Relaxed surfaces of TaSe5 (Cmcm)

Miller indices refer to the conventional cell with roughly a = 3.5 Å, b = 14.7 Å, c = 12.7 Å. A slab's termination, or an adsorbate's site, needn't be the most stable one. Unless it was free, the lattice is the bulk crystal's, which may come from another functional.

A (010) slab (20 Se and 4 Ta atoms), relaxed in RPBE:
24
Lattice="3.5306 0 0 0 12.5577 0 0 0 26.3691" pbc="T T F"
Se 0 8.239 6.359
Se 0 10.597 6.359
Se 1.765 3.139 7.529
Ta 1.765 9.418 8.032
Se 0 0.809 8.208
Se 0 5.47 8.208
Se 1.765 7.087 9.32
Se 1.765 11.749 9.32
Ta 0 3.139 9.497
Se 0 9.418 10
Se 1.765 1.961 11.171
Se 1.765 4.318 11.171
Se 1.765 8.24 15.198
Se 1.765 10.597 15.198
Se 0 3.139 16.369
Ta 0 9.418 16.872
Se 1.765 0.809 17.049
Se 1.765 5.47 17.049
Se 0 7.088 18.161
Se 0 11.748 18.161
Ta 1.765 3.139 18.337
Se 1.765 9.418 18.84
Se 0 1.961 20.01
Se 0 4.318 20.01

A (010) slab with C added as an adsorbate (1 C, 40 Se and 8 Ta atoms), relaxed in RPBE with the first 30 atoms held:
49
Lattice="7.0612 0 0 0 12.5577 0 0 0 26.3691" pbc="T T F"
Se 0 8.239 5.109
Se 3.531 8.239 5.109
Se 0 10.597 5.109
Se 3.531 10.597 5.109
Se 1.765 3.139 6.279
Se 5.296 3.139 6.279
Ta 1.765 9.418 6.782
Ta 5.296 9.418 6.782
Se 0 0.809 6.958
Se 3.531 0.809 6.958
Se 0 5.47 6.958
Se 3.531 5.47 6.958
Se 1.765 7.087 8.07
Se 5.296 7.087 8.07
Se 1.765 11.749 8.07
Se 5.296 11.749 8.07
Ta 0 3.139 8.247
Ta 3.531 3.139 8.247
Se 0 9.418 8.75
Se 3.531 9.418 8.75
Se 1.765 1.961 9.921
Se 5.296 1.961 9.921
Se 1.765 4.318 9.921
Se 5.296 4.318 9.921
Se 1.765 8.24 13.948
Se 5.296 8.24 13.948
Se 1.765 10.597 13.948
Se 5.296 10.597 13.948
Se 0 3.139 15.119
Se 3.531 3.139 15.119
Ta 7.028 9.368 15.586
Ta 3.608 9.519 15.667
Se 1.514 0.759 15.842
Se 5.276 0.761 15.847
Se 1.864 5.571 15.77
Se 5.227 5.529 15.872
Se 3.344 11.97 16.777
Se 0.007 6.936 16.851
Ta 1.758 3.162 17.034
Ta 5.288 3.143 17.081
C 5.309 9.728 17.056
Se 3.545 7.234 17.174
Se 6.521 11.278 17.195
Se 1.773 9.356 17.591
Se 5.17 8.61 18.639
Se 3.5 1.917 18.687
Se 0.009 4.38 18.697
Se 7.06 2.014 18.752
Se 3.529 4.285 18.762

A (010) slab (40 Se and 8 Ta atoms), relaxed in RPBE with the first 30 atoms held:
48
Lattice="7.0612 0 0 0 12.5577 0 0 0 26.3691" pbc="T T F"
Se 0 8.239 5.109
Se 3.531 8.239 5.109
Se 0 10.597 5.109
Se 3.531 10.597 5.109
Se 1.765 3.139 6.279
Se 5.296 3.139 6.279
Ta 1.765 9.418 6.782
Ta 5.296 9.418 6.782
Se 0 0.809 6.958
Se 3.531 0.809 6.958
Se 0 5.47 6.958
Se 3.531 5.47 6.958
Se 1.765 7.087 8.07
Se 5.296 7.087 8.07
Se 1.765 11.749 8.07
Se 5.296 11.749 8.07
Ta 0 3.139 8.247
Ta 3.531 3.139 8.247
Se 0 9.418 8.75
Se 3.531 9.418 8.75
Se 1.765 1.961 9.921
Se 5.296 1.961 9.921
Se 1.765 4.318 9.921
Se 5.296 4.318 9.921
Se 1.765 8.24 13.948
Se 5.296 8.24 13.948
Se 1.765 10.597 13.948
Se 5.296 10.597 13.948
Se 0 3.139 15.119
Se 3.531 3.139 15.119
Ta 0.002 9.415 15.625
Ta 3.533 9.423 15.625
Se 1.757 0.953 15.725
Se 5.291 5.335 15.706
Se 5.303 0.684 15.882
Se 1.775 5.598 15.857
Se 3.572 7.098 16.91
Se 7.054 7.064 16.888
Se 0.041 11.743 16.922
Se 3.519 11.765 16.911
Ta 5.297 3.108 17.084
Ta 1.766 3.195 17.086
Se 5.299 9.291 17.592
Se 1.767 9.521 17.593
Se 3.55 4.339 18.749
Se 7.042 4.355 18.738
Se 0.019 1.994 18.769
Se 3.515 1.978 18.756

A (010) slab with H added as an adsorbate (1 H, 40 Se and 8 Ta atoms), relaxed in RPBE with the first 30 atoms held:
49
Lattice="7.0612 0 0 0 12.5577 0 0 0 26.3691" pbc="T T F"
Se 0 8.239 5.109
Se 3.531 8.239 5.109
Se 0 10.597 5.109
Se 3.531 10.597 5.109
Se 1.765 3.139 6.279
Se 5.296 3.139 6.279
Ta 1.765 9.418 6.782
Ta 5.296 9.418 6.782
Se 0 0.809 6.958
Se 3.531 0.809 6.958
Se 0 5.47 6.958
Se 3.531 5.47 6.958
Se 1.765 7.087 8.07
Se 5.296 7.087 8.07
Se 1.765 11.749 8.07
Se 5.296 11.749 8.07
Ta 0 3.139 8.247
Ta 3.531 3.139 8.247
Se 0 9.418 8.75
Se 3.531 9.418 8.75
Se 1.765 1.961 9.921
Se 5.296 1.961 9.921
Se 1.765 4.318 9.921
Se 5.296 4.318 9.921
Se 1.765 8.24 13.948
Se 5.296 8.24 13.948
Se 1.765 10.597 13.948
Se 5.296 10.597 13.948
Se 0 3.139 15.119
Se 3.531 3.139 15.119
Se 1.679 1.072 15.46
Se 5.152 5.195 15.637
Ta 3.529 9.436 15.619
Ta 7.037 9.314 15.667
Se 1.789 5.596 15.837
Se 5.392 0.588 15.952
H 0.915 12.435 16.494
Se 7.002 6.88 16.775
Se 3.527 11.858 16.787
Se 3.534 7.159 16.959
Ta 5.282 3.024 17.085
Ta 1.765 3.183 17.054
Se 0.003 11.379 17.322
Se 5.236 9.085 17.622
Se 1.773 9.426 17.631
Se 3.467 1.832 18.647
Se 7.041 4.35 18.667
Se 0.015 1.978 18.779
Se 3.553 4.205 18.795

A (010) slab with H added as an adsorbate (1 H, 40 Se and 8 Ta atoms), relaxed in RPBE with the first 30 atoms held:
49
Lattice="7.0612 0 0 0 12.5577 0 0 0 26.3691" pbc="T T F"
Se 0 8.239 5.109
Se 3.531 8.239 5.109
Se 0 10.597 5.109
Se 3.531 10.597 5.109
Se 1.765 3.139 6.279
Se 5.296 3.139 6.279
Ta 1.765 9.418 6.782
Ta 5.296 9.418 6.782
Se 0 0.809 6.958
Se 3.531 0.809 6.958
Se 0 5.47 6.958
Se 3.531 5.47 6.958
Se 1.765 7.087 8.07
Se 5.296 7.087 8.07
Se 1.765 11.749 8.07
Se 5.296 11.749 8.07
Ta 0 3.139 8.247
Ta 3.531 3.139 8.247
Se 0 9.418 8.75
Se 3.531 9.418 8.75
Se 1.765 1.961 9.921
Se 5.296 1.961 9.921
Se 1.765 4.318 9.921
Se 5.296 4.318 9.921
Se 1.765 8.24 13.948
Se 5.296 8.24 13.948
Se 1.765 10.597 13.948
Se 5.296 10.597 13.948
Se 0 3.139 15.119
Se 3.531 3.139 15.119
Ta 3.531 9.408 15.577
Se 1.692 5.502 15.652
Se 5.369 5.502 15.652
Ta 0 9.496 15.702
Se 1.838 0.841 15.772
Se 5.223 0.841 15.772
Se 3.531 6.867 16.652
Se 0 11.949 16.793
Se 3.531 11.719 16.908
Ta 1.768 3.218 17.05
Ta 5.294 3.218 17.05
Se 0 7.284 17.523
Se 1.848 9.661 17.585
Se 5.214 9.661 17.585
Se 0 4.495 18.618
Se 3.531 4.505 18.618
Se 0 2.068 18.725
Se 3.531 2.126 18.773
H 0 8.06 18.815

A (010) slab with OH added as an adsorbate (1 H, 1 O, 40 Se and 8 Ta atoms), relaxed in RPBE with the first 30 atoms held:
50
Lattice="7.0612 0 0 0 12.5577 0 0 0 26.3691" pbc="T T F"
Se 0 8.239 5.109
Se 3.531 8.239 5.109
Se 0 10.597 5.109
Se 3.531 10.597 5.109
Se 1.765 3.139 6.279
Se 5.296 3.139 6.279
Ta 1.765 9.418 6.782
Ta 5.296 9.418 6.782
Se 0 0.809 6.958
Se 3.531 0.809 6.958
Se 0 5.47 6.958
Se 3.531 5.47 6.958
Se 1.765 7.087 8.07
Se 5.296 7.087 8.07
Se 1.765 11.749 8.07
Se 5.296 11.749 8.07
Ta 0 3.139 8.247
Ta 3.531 3.139 8.247
Se 0 9.418 8.75
Se 3.531 9.418 8.75
Se 1.765 1.961 9.921
Se 5.296 1.961 9.921
Se 1.765 4.318 9.921
Se 5.296 4.318 9.921
Se 1.765 8.24 13.948
Se 5.296 8.24 13.948
Se 1.765 10.597 13.948
Se 5.296 10.597 13.948
Se 0 3.139 15.119
Se 3.531 3.139 15.119
Ta 0.003 9.425 15.585
Ta 3.534 9.414 15.616
Se 1.749 0.922 15.741
Se 5.325 5.313 15.71
Se 1.774 5.611 15.828
Se 5.298 0.682 15.908
Se 3.54 7.045 16.864
Se 6.998 7.109 16.858
Se 3.534 11.73 16.925
Se 0.087 11.755 16.853
Ta 1.718 3.223 17.092
Ta 5.333 3.064 17.185
Se 5.312 9.359 17.568
Se 1.763 9.475 17.569
Se 0.069 4.438 18.609
Se 3.372 1.982 18.745
Se 3.57 4.338 18.74
Se 6.77 1.879 19.054
O 5.917 0.165 19.538
H 6.528 12.334 20.191

A (010) slab with OH added as an adsorbate (1 H, 1 O, 40 Se and 8 Ta atoms), relaxed in RPBE with the first 30 atoms held:
50
Lattice="7.0612 0 0 0 12.5577 0 0 0 26.3691" pbc="T T F"
Se 0 8.239 5.109
Se 3.531 8.239 5.109
Se 0 10.597 5.109
Se 3.531 10.597 5.109
Se 1.765 3.139 6.279
Se 5.296 3.139 6.279
Ta 1.765 9.418 6.782
Ta 5.296 9.418 6.782
Se 0 0.809 6.958
Se 3.531 0.809 6.958
Se 0 5.47 6.958
Se 3.531 5.47 6.958
Se 1.765 7.087 8.07
Se 5.296 7.087 8.07
Se 1.765 11.749 8.07
Se 5.296 11.749 8.07
Ta 0 3.139 8.247
Ta 3.531 3.139 8.247
Se 0 9.418 8.75
Se 3.531 9.418 8.75
Se 1.765 1.961 9.921
Se 5.296 1.961 9.921
Se 1.765 4.318 9.921
Se 5.296 4.318 9.921
Se 1.765 8.24 13.948
Se 5.296 8.24 13.948
Se 1.765 10.597 13.948
Se 5.296 10.597 13.948
Se 0 3.139 15.119
Se 3.531 3.139 15.119
Se 5.451 5.279 15.547
Se 1.926 1.088 15.622
Ta 3.54 9.422 15.604
Ta 0.004 9.46 15.67
Se 5.329 0.689 15.815
Se 1.677 5.67 15.967
Se 3.53 7.005 16.821
Se 0.108 11.889 16.785
Se 3.616 11.78 16.871
Ta 5.327 3.109 17.067
Ta 1.776 3.236 17.101
Se 6.885 7.125 17.215
Se 5.267 9.383 17.603
Se 1.799 9.777 17.565
Se 0.033 1.879 18.658
Se 3.603 4.428 18.658
Se 3.533 2.057 18.784
Se 0.005 4.246 18.837
H 1.364 7.987 18.833
O 0.64 7.321 18.905
